Relaxed surfaces of Na4LiF5 (Immm)

Miller indices refer to the conventional cell with roughly a = 3.2 Å, b = 4.6 Å, c = 16.2 Å. A slab's termination, or an adsorbate's site, needn't be the most stable one. Unless it was free, the lattice is the bulk crystal's, which may come from another functional.

A (010) slab (25 F, 5 Li and 20 Na atoms), relaxed in r2SCAN with the first 10 atoms held:
50
Lattice="3.1532 0 0 0 15.9117 0 0 0 23.8762" pbc="T T F"
Li 0 0 11.938
F 1.577 1.42 11.938
Na 0 3.115 11.938
F 1.577 4.758 11.938
Na 0 6.407 11.938
F 1.577 7.956 11.938
Na 0 9.505 11.938
F 1.577 11.153 11.938
Na 0 12.796 11.938
F 1.577 14.492 11.938
Na 0 3.073 7.382
F 1.577 4.722 7.363
Na 0 6.358 7.417
Na 0 9.554 7.417
F 1.577 11.19 7.363
Na 0 12.839 7.382
F 1.577 1.405 7.463
F 1.577 7.956 7.504
F 1.577 14.507 7.463
Li 0 0 7.662
Li 1.577 7.956 9.621
F 0 0 9.688
Na 1.577 1.573 9.694
F 0 3.194 9.673
Na 1.577 4.835 9.662
F 0 6.513 9.663
F 0 9.398 9.663
Na 1.577 11.077 9.662
F 0 12.717 9.673
Na 1.577 14.339 9.694
F 0 0 14.188
Na 1.577 1.573 14.182
F 0 3.194 14.204
Na 1.577 4.835 14.215
F 0 6.513 14.213
F 0 9.398 14.213
Na 1.577 11.077 14.215
F 0 12.717 14.204
Na 1.577 14.339 14.182
Li 1.577 7.956 14.255
Li 0 0 16.214
F 1.577 1.405 16.413
F 1.577 7.956 16.372
F 1.577 14.507 16.413
Na 0 3.073 16.494
F 1.577 4.722 16.513
Na 0 6.358 16.459
Na 0 9.554 16.459
F 1.577 11.19 16.513
Na 0 12.839 16.494

A (105) slab (25 F, 5 Li and 20 Na atoms), relaxed in r2SCAN with the first 10 atoms held:
50
Lattice="4.5281 0 0 -2.264 11.1999 0 0 0 24.0208" pbc="T T F"
F 2.264 8.879 11.89
F 2.264 0.052 12.021
F 0 2.27 12
Na 0 4.551 12.04
F 0 6.761 12.01
Li 2.264 6.761 12.01
Na 0 8.971 11.981
Na 2.264 11.193 11.963
Na 2.264 2.329 12.058
F 2.264 4.643 12.131
F 0 2.051 7.505
Na 2.264 2.179 7.454
Na 0 4.445 7.466
F 2.264 4.486 7.474
F 0 6.745 7.464
Na 0 9.016 7.541
F 0 11.193 7.525
Na 2.264 6.786 7.557
F 2.264 9.097 7.744
Li 2.264 11.143 7.788
Na 0 2.238 9.742
F 0 4.511 9.74
F 2.264 11.111 9.7
Na 2.264 0 9.751
F 2.264 2.28 9.776
Na 2.264 4.546 9.787
Na 0 6.78 9.781
Li 2.264 8.943 9.779
F 0 8.985 9.77
F 2.264 6.855 9.874
F 2.264 6.667 14.146
F 0 0.042 14.245
Li 2.264 4.58 14.242
Na 0 6.742 14.24
Na 2.264 8.976 14.234
Na 2.264 0.085 14.279
Na 0 2.322 14.269
F 2.264 2.411 14.321
F 0 4.537 14.251
F 0 9.012 14.28
Li 2.264 2.379 16.233
F 2.264 4.425 16.277
F 2.264 0.271 16.516
F 0 2.33 16.496
Na 0 4.506 16.48
Na 2.264 6.736 16.464
F 2.264 9.037 16.546
Na 0 0.143 16.567
F 0 6.777 16.557
Na 0 9.078 16.555

A (011) slab (30 F, 6 Li and 24 Na atoms), relaxed in r2SCAN with the first 22 atoms held:
60
Lattice="6.3064 0 0 1.5766 8.2717 0 0 0 27.8855" pbc="T T F"
Li 3.153 1.239 11.765
Li 6.306 1.239 11.765
F 3.153 8.146 12.154
F 6.306 8.146 12.154
Na 1.577 6.515 12.618
Na 4.73 6.515 12.618
F 3.153 4.934 13.068
F 6.306 4.934 13.068
Na 1.577 3.349 13.519
Na 4.73 3.349 13.519
F 3.153 1.859 13.943
F 6.306 1.859 13.943
Na 1.577 0.369 14.367
Na 4.73 0.369 14.367
F 1.577 7.056 14.818
F 4.73 7.056 14.818
Na 3.153 5.475 15.268
Na 6.306 5.475 15.268
F 1.577 3.844 15.732
F 4.73 3.844 15.732
Li 3.153 2.479 16.12
Li 6.306 2.479 16.12
F 3.021 6.675 7.827
F 6.432 6.674 7.831
Li 1.573 7.686 7.754
Na 4.727 5.282 8.177
Na 1.572 5.067 8.261
F 3.172 3.633 8.686
F 6.285 3.619 8.693
F 6.305 0.548 9.212
Na 1.594 2.116 9.155
Na 4.711 2.127 9.152
F 3.152 0.722 9.847
Na 3.202 7.378 9.978
Na 6.254 7.381 9.979
F 1.579 5.822 10.463
F 4.725 5.798 10.45
Na 3.158 4.227 10.897
Na 6.3 4.25 10.895
F 1.523 2.605 11.363
F 4.782 2.597 11.372
F 1.63 1.113 16.522
F 4.678 1.121 16.514
Na 4.736 7.739 16.991
Na 1.572 7.763 16.989
F 3.151 6.168 17.423
F 6.311 6.191 17.435
Na 1.528 4.612 17.908
Na 4.782 4.609 17.907
F 6.308 2.996 18.038
Na 1.559 1.602 18.73
Na 4.749 1.591 18.733
F 3.154 3.17 18.674
F 3.174 0.099 19.192
F 6.288 0.085 19.199
Na 3.158 6.923 19.624
Na 6.309 6.708 19.708
Li 3.157 4.304 20.131
F 1.709 5.315 20.058
F 4.604 5.316 20.055

A (103) slab (20 F, 4 Li and 16 Na atoms), relaxed in r2SCAN with the first 16 atoms held:
40
Lattice="4.5281 0 0 -2.264 9.2556 0 0 0 25.1881" pbc="T T F"
F 2.264 8.059 10.609
Na 0 8.17 10.675
F 0 6.033 11.239
Li 2.264 6.033 11.239
Na 0 3.896 11.803
F 2.264 4.007 11.869
F 0 1.673 12.315
Na 2.264 1.744 12.357
Na 2.264 8.711 12.831
F 0 8.781 12.873
F 2.264 6.448 13.32
Na 0 6.558 13.385
F 0 4.422 13.949
Li 2.264 4.422 13.949
Na 0 2.285 14.513
F 2.264 2.395 14.579
F 2.264 2.51 7.338
Na 0 2.413 7.363
Na 2.264 0.381 7.933
F 0 0.252 8.018
F 0 7.581 8.52
Li 2.264 7.603 8.77
Na 0 5.524 9.093
F 2.264 5.658 9.245
F 0 3.301 9.452
Na 2.264 3.369 9.485
Na 0 1.085 10.127
F 2.264 1.144 10.149
F 0 0.055 15.039
Na 2.264 0.114 15.061
Na 2.264 7.086 15.703
F 0 7.153 15.736
F 2.264 4.796 15.943
Na 0 4.931 16.095
Li 2.264 2.852 16.418
F 0 2.873 16.668
F 2.264 0.947 17.17
Na 0 0.817 17.255
F 2.264 7.944 17.85
Na 0 8.041 17.825
